Relaxed point defects in SbTe3O13NaH2 (P1)

Each is one defect in a periodic cell, named by the atoms that it adds and removes. Nearby atoms may have rearranged, and its site needn't be the most stable one. Unless it was free, the lattice is the bulk crystal's, which may come from another functional.

Te in place of one O atom (H8Na4O51Sb4Te13, charge +5, atomic moments summing to 0.8 μB), loosely relaxed in r2SCAN:
80
Lattice="-7.1336 4.1317 -5.8617 7.1513 4.1471 -5.8724 7.1379 -8.231 -5.8441" pbc="T T T"
Na 7.247 -2.053 -14.598
Na 3.653 3.939 -14.555
O 8.939 -0.492 -13.526
O 3.115 1.87 -13.544
O 7.541 -2.199 -12.118
O 10.315 -2.242 -12.083
O 3.973 3.952 -12.094
O 3.161 -2.215 -11.98
O 5.238 1.333 -12.012
Sb 7.197 -4.101 -11.663
Te 1.725 -0.989 -11.667
Te 8.931 -0.999 -11.666
Te 6.926 1.98 -11.744
Te 10.654 -4.076 -11.616
Sb 14.033 -4.018 -11.622
Sb 3.473 2.087 -11.622
O 5.356 -3.457 -11.373
O 0.287 0.22 -11.377
Te 3.615 -4.038 -11.344
O 7.607 0.323 -11.178
O 1.669 2.698 -11.158
O -0.41 6.434 -11.247
O 3.021 0.246 -11.092
O 12.356 -3.403 -11.015
H 5.428 -1.426 -10.383
H -1.738 -1.645 -10.162
H 1.88 4.36 -10.072
O 0.772 -4.133 -9.964
O -0.612 2.119 -9.878
O 10.222 -3.954 -9.765
O 1.498 -1.491 -9.805
O 8.981 -1.441 -9.797
O 6.801 2.351 -9.824
O -1.798 4.722 -9.778
O 7.496 -3.865 -9.739
O 3.944 2.368 -9.709
O -1.656 -0.87 -9.588
O 3.394 -3.65 -9.501
O 5.353 -1.011 -9.512
O 1.932 5.129 -9.481
H -0.758 -0.885 -9.233
H 6.081 -1.374 -8.983
H 2.725 4.999 -8.941
Na 3.562 0.103 -8.772
Na 6.979 -5.982 -8.713
Te 8.901 -3.066 -8.727
Te 1.74 -3.049 -8.716
Te -1.688 3.113 -8.736
Te 5.378 3.093 -8.738
O -3.35 3.828 -7.808
O 8.861 -4.693 -7.681
O 0.206 -2.415 -7.727
O 7.54 -2.16 -7.733
O 2.88 -1.953 -7.7
O -1.94 1.547 -7.669
O 5.314 1.491 -7.687
O -0.39 3.956 -7.743
O 4.213 4.052 -7.57
O 7.597 -6.476 -6.375
O 5.409 -2.644 -6.443
O -0.44 -0.287 -6.283
O 1.845 3.515 -6.322
O 3.92 -0.158 -6.181
O 6.721 -0.204 -6.187
Sb 3.664 -2.103 -5.971
Te 7.119 -2.057 -5.873
H 1.636 -0.424 -5.765
Te -1.798 1.025 -5.776
Te 5.352 1.049 -5.815
O 1.71 -1.333 -5.379
O -0.395 2.244 -5.405
O 3.118 -3.848 -5.342
O 3.971 2.31 -5.342
O -3.155 2.289 -5.243
H 2.774 1.397 -4.03
O 3.792 -1.714 -3.933
O -1.675 0.581 -3.881
O 1.97 0.88 -3.756
Te 2.213 -0.842 -3.045
O -0.223 -0.343 -1.846

Te in place of one Na atom (H8Na3O52Sb4Te13, charge +3), loosely relaxed in r2SCAN:
80
Lattice="-7.1336 4.1317 -5.8617 7.1513 4.1471 -5.8724 7.1379 -8.231 -5.8441" pbc="T T T"
O 7.545 0.309 -15.652
O 3.152 2.059 -13.683
O 8.971 -0.511 -13.599
O 4.016 3.974 -12.285
O 5.417 1.56 -12.173
O 3.155 -2.252 -12.13
O 7.52 -2.191 -12.128
O 10.317 -2.212 -12.084
Te 8.886 -0.977 -11.78
Te 3.578 -4.085 -11.707
Sb 7.106 -4.087 -11.71
Te 1.805 -0.981 -11.68
Te 0.021 2.123 -11.691
Sb 3.609 2.116 -11.668
O 5.308 -3.454 -11.277
O 12.46 -3.413 -11.267
O 3.202 0.244 -11.314
O 0.428 0.29 -11.301
O 7.592 0.304 -11.288
O 1.779 2.737 -11.318
O -0.416 6.471 -11.237
H 12.422 -2.507 -10.875
H 5.353 -1.766 -10.213
H 1.801 4.456 -10.179
O -1.814 4.74 -9.856
O 3.154 -3.859 -9.842
O 7.523 -3.813 -9.791
O 10.321 -3.79 -9.837
O 1.83 -1.386 -9.796
O 9.039 -1.379 -9.807
O -0.364 2.343 -9.825
O 3.971 2.339 -9.76
O 6.774 2.362 -9.839
O -2.133 -0.969 -9.556
O 1.858 5.201 -9.56
O 5.46 -1.069 -9.546
Te 10.573 -0.102 -8.967
H 2.648 5.029 -9.029
H 6.086 -1.433 -8.903
Te 8.904 -3.109 -8.753
Te 1.799 -3.027 -8.79
H -1.523 -1.225 -8.827
Na 3.662 0.043 -8.808
Te -1.75 3.141 -8.784
Te 5.384 3.147 -8.783
Na 0.013 6.225 -8.828
O -1.804 1.486 -7.76
O -3.155 3.938 -7.755
O -0.41 3.975 -7.776
O 8.953 -4.671 -7.712
O 3.184 -2.285 -7.741
O 0.4 -2.232 -7.727
O 7.564 -2.214 -7.731
O 5.368 1.547 -7.728
O 3.989 3.996 -7.716
O 5.408 -2.601 -6.266
O -0.373 -0.171 -6.27
O 6.759 -0.17 -6.268
O 3.961 -0.09 -6.307
O -5.268 3.518 -6.345
O 1.776 3.552 -6.301
O 7.526 -6.315 -6.249
Sb 3.606 -1.961 -5.874
Te -1.766 1.069 -5.851
Te 5.38 1.093 -5.863
Sb -7.026 4.131 -5.873
Te 3.482 4.129 -5.884
Te 0.009 -2.005 -5.841
O -3.149 2.315 -5.471
O 1.774 -1.437 -5.413
O -0.407 2.286 -5.385
O 4.026 2.391 -5.42
O 3.164 -3.904 -5.212
H 1.821 0.399 -4.392
O -1.839 0.603 -3.982
O 4.002 -1.925 -3.915
O 1.875 1.067 -3.691
H 2.577 0.762 -3.097
Na 0.016 2.06 -2.938
O -0.452 -0.119 -1.882

Sb in place of one O atom (H8Na4O51Sb5Te12, charge +1), loosely relaxed in r2SCAN:
80
Lattice="-7.1336 4.1317 -5.8617 7.1513 4.1471 -5.8724 7.1379 -8.231 -5.8441" pbc="T T T"
O 7.579 0.265 -15.664
O 3.117 1.995 -13.617
O 9.283 -0.468 -13.482
O 7.611 -2.162 -12.233
O 3.921 4.096 -12.168
O 10.419 -2.155 -11.966
O 3.222 -2.133 -12.009
O 5.281 1.462 -11.929
Te 7.017 2.121 -11.755
Sb 0.033 -4.053 -11.727
Te 3.614 -3.989 -11.724
Te 10.766 -4.016 -11.692
Te 1.775 -0.897 -11.741
Te 8.948 -0.939 -11.661
Te 0.035 2.179 -11.704
Sb 3.532 2.217 -11.701
O 0.379 0.341 -11.429
O 7.504 0.301 -11.398
O 5.388 -3.393 -11.302
O 1.733 2.838 -11.256
O -0.37 6.45 -11.329
O 12.514 -3.439 -11.249
O 3.086 0.367 -11.22
H 1.887 4.506 -10.2
H 5.345 -2.378 -9.989
O 1.64 -1.21 -9.874
O -0.436 2.347 -9.85
O 6.813 2.444 -9.874
O -1.749 4.809 -9.895
O 7.567 -3.886 -9.812
O 10.35 -3.829 -9.816
O 3.243 -3.722 -9.812
O 8.795 -1.423 -9.814
O 3.944 2.488 -9.773
O -1.831 -0.972 -9.622
O 1.994 5.175 -9.507
O 5.216 -2.096 -9.033
H -1.271 -1.363 -8.934
H 2.621 4.783 -8.879
Na 0.124 6.214 -8.884
Te 8.953 -3.036 -8.798
Na 3.562 0.29 -8.838
Te -1.8 3.205 -8.832
Te 5.404 3.239 -8.814
Te 1.481 -2.761 -8.725
Na -3.598 0.11 -8.735
H 6.122 -1.971 -8.627
Sb 4.369 -3.936 -8.098
O 8.969 -4.651 -7.76
O -0.151 -2.313 -7.792
O 7.538 -2.22 -7.756
O -1.91 1.608 -7.765
O 5.359 1.597 -7.805
O -0.424 4.019 -7.821
O -3.163 4.074 -7.763
O 4.068 4.113 -7.733
O -0.528 -0.19 -6.357
O 3.994 -0.121 -6.431
O 1.897 3.656 -6.36
O 7.573 -6.303 -6.324
O 5.455 -2.569 -6.295
O 6.737 -0.148 -6.336
O -5.259 3.633 -6.251
Sb 3.555 -2.04 -5.905
O 1.655 -1.399 -5.86
Te -1.794 1.136 -5.89
Te 5.362 1.117 -5.922
Sb 0.075 4.183 -5.929
O -0.345 2.305 -5.521
O 3.989 2.375 -5.516
O -3.084 2.446 -5.397
O 3.059 -3.843 -5.129
H 1.835 0.222 -4.612
H 5.217 -5.803 -4.427
O 3.895 -1.654 -3.995
O -1.716 0.71 -3.998
O 1.961 0.846 -3.883
H 2.562 0.411 -3.26
Na 0.271 1.99 -3.071
O -0.356 -0.123 -1.939

Sb in place of one O atom (H8Na4O51Sb5Te12, charge +3), loosely relaxed in r2SCAN:
80
Lattice="-7.1336 4.1317 -5.8617 7.1513 4.1471 -5.8724 7.1379 -8.231 -5.8441" pbc="T T T"
O 7.615 0.18 -15.64
Na 7.201 -2.029 -14.573
Na 3.767 3.948 -14.625
O 3.157 1.844 -13.576
O 8.861 -0.486 -13.513
O 4.048 3.923 -12.179
O 10.219 -2.286 -12.137
O 7.483 -2.185 -12.082
O 5.375 1.466 -12.051
O 3.191 -2.149 -12.043
Te 1.802 -0.972 -11.663
Te 8.897 -0.99 -11.662
Te 0.034 2.101 -11.695
Sb 3.558 2.094 -11.664
Te 7.083 2.066 -11.678
Te 3.426 -4.102 -11.553
Sb 7.083 -4.071 -11.633
Te 10.595 -4.095 -11.641
Sb 14.058 -3.989 -11.591
O 5.213 -3.538 -11.348
O 0.384 0.257 -11.316
O -0.39 6.458 -11.256
O 7.576 0.308 -11.176
O 1.748 2.736 -11.219
O 12.31 -3.406 -11.147
O 3.107 0.28 -11.129
H 5.313 -1.645 -10.291
H 1.83 4.399 -10.108
H -1.756 -1.896 -10.014
O 10.218 -3.94 -9.775
O 1.665 -1.457 -9.788
O 8.994 -1.438 -9.79
O -0.457 2.241 -9.83
O 6.822 2.402 -9.762
O -1.738 4.736 -9.812
O 7.444 -3.806 -9.716
O 3.987 2.327 -9.738
O 3.246 -3.81 -9.623
O -1.55 -1.078 -9.535
O 5.402 -1.054 -9.528
O 1.874 5.167 -9.515
H 6.087 -1.448 -8.968
H -0.835 -1.301 -8.921
H 2.618 4.988 -8.921
Na 3.606 0.045 -8.789
Te 8.895 -3.057 -8.726
Te 1.786 -3.047 -8.72
Te -1.696 3.125 -8.733
Te 5.341 3.129 -8.727
Na 6.732 -5.819 -8.569
O -3.273 3.857 -7.894
O 8.81 -4.67 -7.688
O 0.377 -2.24 -7.66
O 7.553 -2.152 -7.708
O 3.056 -2.073 -7.728
O -1.781 1.516 -7.692
O 5.333 1.516 -7.681
O -0.403 3.981 -7.719
O 4.009 3.953 -7.63
O 7.583 -6.419 -6.3
O 5.445 -2.643 -6.318
O 3.966 -0.169 -6.199
O 6.771 -0.184 -6.224
O 1.757 3.477 -6.208
O -0.322 -0.191 -6.132
Sb 3.655 -2.112 -5.923
Te -1.79 1.041 -5.788
Te 5.384 1.039 -5.822
O 3.176 -3.934 -5.394
O -3.166 2.241 -5.418
O -0.402 2.264 -5.308
O 3.971 2.302 -5.344
O 1.782 -1.497 -5.249
H 1.418 0.971 -4.871
H 2.809 1.482 -4.307
O 1.987 0.959 -4.06
O 3.89 -1.802 -3.936
O -1.766 0.601 -3.871
Sb 2.096 -1.007 -3.176
O -0.364 -0.215 -1.823

Sb in place of one O atom (H8Na4O51Sb5Te12, charge +5), loosely relaxed in r2SCAN:
80
Lattice="-7.1336 4.1317 -5.8617 7.1513 4.1471 -5.8724 7.1379 -8.231 -5.8441" pbc="T T T"
O 7.726 0.11 -15.723
Na 3.705 3.866 -14.61
O 3.17 1.735 -13.603
O 8.944 -0.555 -13.549
O 4.006 3.86 -12.18
O 2.345 -2.987 -12.128
O 10.253 -2.337 -12.106
O 7.541 -2.185 -12.114
O 5.404 1.396 -12.104
Te 7.101 2.048 -11.789
Sb 7.162 -4.065 -11.666
Te 1.647 -1.047 -11.672
Te 8.954 -1.018 -11.66
Sb 3.574 1.952 -11.695
Te 0.054 2.111 -11.651
Te 3.755 -4.112 -11.577
Sb 13.996 -3.967 -11.598
O 5.348 -3.255 -11.357
O 3.216 -0.019 -11.366
O -0.402 6.465 -11.273
O 7.625 0.312 -11.219
O 1.808 2.653 -11.205
O 0.481 0.319 -11.145
O 12.256 -3.497 -11.043
H -1.465 -1.276 -10.402
H 5.673 -1.225 -10.379
H 1.884 4.36 -10.162
O 10.118 -4.122 -9.777
O 1.814 -1.531 -9.821
O 8.984 -1.501 -9.789
O 4.046 2.177 -9.776
O -0.428 2.293 -9.794
O 6.882 2.472 -9.809
O -1.81 4.74 -9.791
O 3.308 -3.938 -9.741
O 7.412 -3.843 -9.725
O 1.894 5.123 -9.563
O -1.544 -0.858 -9.535
O 5.532 -0.86 -9.496
H -0.651 -0.799 -9.175
H 2.649 4.981 -8.975
H 6.238 -1.227 -8.943
Te 1.85 -3.137 -8.755
Na 3.612 -0.037 -8.773
Na 0.095 6.167 -8.79
Te 8.877 -3.132 -8.732
Te -1.734 3.12 -8.735
Te 5.315 3.101 -8.741
Na 6.424 -5.725 -8.55
O 3.161 -2.228 -7.754
O 8.723 -4.823 -7.693
O 0.45 -2.259 -7.733
O 7.56 -2.253 -7.664
O -1.83 1.49 -7.706
O 5.419 1.504 -7.701
O -3.236 3.877 -7.692
O -0.443 3.979 -7.712
O 4.025 3.951 -7.646
O 4.018 -0.218 -6.283
O 1.758 3.395 -6.265
O 5.484 -2.705 -6.233
O -0.342 -0.205 -6.199
O 6.815 -0.181 -6.191
O 7.167 -6.211 -6.091
Sb 3.696 -2.126 -5.903
Te -1.839 0.979 -5.845
Te 5.386 1.029 -5.826
Te 3.452 4.065 -5.791
O -3.36 2.251 -5.507
O 3.201 -3.946 -5.351
O 3.934 2.232 -5.439
O 1.784 -1.489 -5.288
O -0.642 2.351 -5.295
H 1.755 1.044 -4.903
O 3.853 -1.733 -3.895
O -1.872 0.575 -3.929
O 1.865 0.911 -3.936
H 2.602 1.497 -3.649
Sb 1.801 -1.128 -3.226
O -0.35 -0.171 -1.857

Sb in place of one Na atom (H8Na3O52Sb5Te12, charge +2), loosely relaxed in r2SCAN:
80
Lattice="-7.1336 4.1317 -5.8617 7.1513 4.1471 -5.8724 7.1379 -8.231 -5.8441" pbc="T T T"
O 7.525 0.307 -15.655
Sb 3.569 4.069 -14.621
O 3.15 2.028 -13.665
O 8.932 -0.491 -13.605
O 4.014 3.967 -12.303
O 5.398 1.555 -12.177
O 3.165 -2.232 -12.136
O 7.525 -2.164 -12.148
O 10.323 -2.189 -12.116
Te 8.917 -0.955 -11.762
Te 3.553 -4.075 -11.717
Sb 7.14 -4.06 -11.728
Te 10.713 -4.049 -11.712
Te 1.785 -0.977 -11.713
Sb 3.586 2.087 -11.678
O 5.306 -3.479 -11.307
O 12.45 -3.382 -11.256
O 3.179 0.232 -11.279
O 0.419 0.305 -11.324
O 7.579 0.315 -11.306
O 1.766 2.741 -11.333
O -0.41 6.454 -11.274
H 5.351 -1.814 -10.209
H 1.796 4.383 -10.201
H 12.333 -1.861 -10.144
O 6.749 2.372 -9.86
O -1.797 4.765 -9.855
O 3.161 -3.841 -9.846
O 7.509 -3.83 -9.794
O 10.329 -3.782 -9.828
O 1.771 -1.401 -9.831
O 9.009 -1.386 -9.823
O -0.388 2.338 -9.849
O 3.956 2.355 -9.782
O 5.447 -1.098 -9.562
O 1.893 5.097 -9.554
O -1.861 -1.145 -9.454
H 6.11 -1.416 -8.933
H 2.571 4.786 -8.936
Na 0.085 6.212 -8.863
Te 8.902 -3.074 -8.791
Te 1.778 -3.033 -8.803
H -1.167 -1.429 -8.802
Na 3.656 0.017 -8.816
Te -1.765 3.162 -8.809
Te 5.368 3.155 -8.791
O 0.353 -2.21 -7.758
O 3.134 -2.224 -7.775
O 7.556 -2.193 -7.753
O -1.835 1.468 -7.792
O 5.354 1.541 -7.752
O -3.179 3.927 -7.764
O -0.406 3.952 -7.789
O 8.95 -4.639 -7.729
O 3.981 3.992 -7.745
O 7.518 -6.299 -6.304
O 5.397 -2.6 -6.298
O -0.405 -0.175 -6.299
O 6.747 -0.164 -6.273
O 3.965 -0.116 -6.315
O -5.325 3.581 -6.309
O 1.831 3.617 -6.287
Sb 7.128 -8.19 -5.852
Te -0.006 -2.012 -5.853
Sb 3.581 -1.995 -5.892
Te 7.137 -2.003 -5.861
Te -1.763 1.09 -5.855
Te 5.357 1.1 -5.874
O -3.177 2.308 -5.511
O 3.991 2.37 -5.458
O 1.75 -1.417 -5.445
O -0.392 2.297 -5.428
O 3.175 -3.891 -5.305
H 1.802 0.27 -4.36
O -1.831 0.615 -4.005
O 3.99 -1.869 -3.941
O 1.88 0.974 -3.698
H 2.558 0.666 -3.079
Na 0.07 2.059 -2.964
O -0.443 -0.13 -1.919

Sb in place of one Te atom (H16Na8O104Sb9Te23, charge -1), relaxed in r2SCAN:
160
Lattice="7.1291 -12.3703 0.023 14.2849 0.0154 -0.0106 7.1382 4.107 11.7005" pbc="T T T"
Sb 7.125 -12.329 0.036
Te 10.666 -12.32 0.031
Te 8.896 -9.235 0.021
Te 16.038 -9.224 0.01
Te 14.248 -6.134 0.012
O 12.435 -11.707 0.404
O 19.557 -11.709 0.412
O 7.519 -7.953 0.389
O 10.279 -7.999 0.442
O 14.672 -7.954 0.413
O 8.859 -5.52 0.419
O 16.002 -5.525 0.419
O 3.964 -1.785 0.38
O 11.091 -1.778 0.388
O 13.845 -1.827 0.434
O 17.413 -8.001 0.467
O 6.712 -1.827 0.457
H 12.492 -10.107 1.524
H 19.657 -10.116 1.546
H 8.93 -3.91 1.52
H 16.079 -3.911 1.511
O 3.189 0.259 1.838
O 16.036 -9.671 1.892
O 8.894 -9.642 1.863
O 6.719 -5.91 1.88
O 11.079 -5.927 1.929
O 13.862 -5.907 1.883
O 18.225 -5.927 1.929
O 5.326 -3.496 1.88
O 12.465 -3.49 1.875
O 14.623 0.237 1.898
O 7.517 0.254 1.917
O 10.292 0.276 1.864
O 12.596 -9.386 2.167
O 19.739 -9.408 2.205
O 9.012 -3.204 2.181
O 16.16 -3.202 2.169
H 13.258 -9.705 2.799
H 20.428 -9.712 2.819
H 9.696 -3.51 2.796
H 16.844 -3.503 2.787
Sb 8.899 -11.303 2.946
Te 16.038 -11.299 2.94
Na 10.769 -8.303 2.889
Na 17.95 -8.262 2.882
Te 5.335 -5.119 2.934
Te 12.471 -5.111 2.929
Na 7.219 -2.067 2.88
Na 14.397 -2.022 2.871
O 6.688 -4.275 3.947
O 13.819 -4.268 3.943
O 14.643 -10.481 3.989
O 17.391 -10.463 3.955
O 10.28 -10.428 3.98
O 21.759 -10.442 4.018
O 12.449 -6.72 3.988
O 19.612 -6.711 3.983
O 11.072 -4.289 3.978
O 18.227 -4.281 3.973
O 16.038 -0.565 4
O 8.893 -0.541 3.974
O 11.084 -8.381 5.441
O 13.858 -8.426 5.449
O 18.218 -8.384 5.398
O 8.936 -4.674 5.434
O 16.079 -4.669 5.416
O 7.515 -2.209 5.404
O 10.281 -2.247 5.447
O 14.648 -2.207 5.418
O 5.382 1.515 5.436
O 12.505 1.515 5.44
O 20.988 -8.411 5.479
O 17.433 -2.247 5.458
Te 16.039 -0.974 5.837
Sb 10.671 -10.283 5.856
Te 14.242 -10.268 5.878
Sb 17.827 -10.27 5.867
Te 21.39 -10.269 5.861
Te 12.466 -7.174 5.869
Te 19.603 -7.169 5.864
Sb 7.114 -4.097 5.859
Te 10.679 -4.089 5.865
Sb 14.262 -4.083 5.854
Te 17.816 -4.078 5.861
Te 8.897 -0.987 5.854
O 18.228 -5.904 6.25
O 15.995 -9.658 6.277
O 23.133 -9.654 6.32
O 13.844 -5.953 6.315
O 11.1 -5.902 6.276
O 20.974 -5.941 6.325
O 12.425 -3.476 6.275
O 19.572 -3.473 6.273
O 10.269 0.231 6.313
O 17.42 0.236 6.327
O 7.531 0.277 6.256
O 14.671 0.284 6.28
H 23.206 -8.057 7.386
H 16.072 -8.045 7.381
H 12.501 -1.857 7.365
H 19.646 -1.855 7.367
O 19.58 -7.61 7.746
O 10.286 -3.857 7.737
O 17.429 -3.868 7.734
O 8.892 -1.442 7.736
O 16.039 -1.442 7.724
O 6.746 2.338 7.731
O 13.853 2.339 7.715
O 12.484 -7.618 7.753
O 14.649 -3.887 7.786
O 21.793 -3.87 7.779
O 11.067 2.316 7.778
O 18.245 2.319 7.756
O 16.154 -7.336 8.039
O 23.298 -7.338 8.034
O 12.574 -1.156 8.032
O 19.735 -1.148 8.027
H 13.266 -1.456 8.641
H 20.414 -1.459 8.644
H 16.831 -7.644 8.662
H 23.974 -7.648 8.656
Na 21.507 -6.206 8.735
Na 10.793 -0.011 8.734
Na 17.937 -0.01 8.712
Te 12.472 -9.25 8.797
Te 19.604 -9.243 8.79
Na 14.367 -6.207 8.755
Te 8.9 -3.066 8.787
Te 16.043 -3.059 8.778
O 13.812 -8.414 9.822
O 18.216 -8.428 9.84
O 20.969 -8.408 9.795
O 25.345 -8.422 9.825
O 16.024 -4.66 9.837
O 23.172 -4.66 9.832
O 10.25 -2.226 9.8
O 14.647 -2.221 9.819
O 17.396 -2.207 9.784
O 21.791 -2.235 9.826
O 12.472 1.509 9.817
O 19.6 1.517 9.811
O 14.646 -6.337 11.239
O 11.084 -0.159 11.248
O 18.229 -0.15 11.239
O 8.944 3.563 11.231
O 17.417 -6.377 11.264
O 24.559 -6.371 11.297
O 21.795 -6.332 11.255
O 12.504 -2.616 11.274
O 19.651 -2.614 11.275
O 13.852 -0.193 11.289
O 20.995 -0.192 11.283
O 16.083 3.578 11.252
Sb 21.39 -8.22 11.707
Te 24.955 -8.215 11.712
Sb 10.689 -2.04 11.71
Te 14.248 -2.034 11.706
Sb 17.827 -2.034 11.696
Te 12.467 1.066 11.696
Te 19.61 1.071 11.691
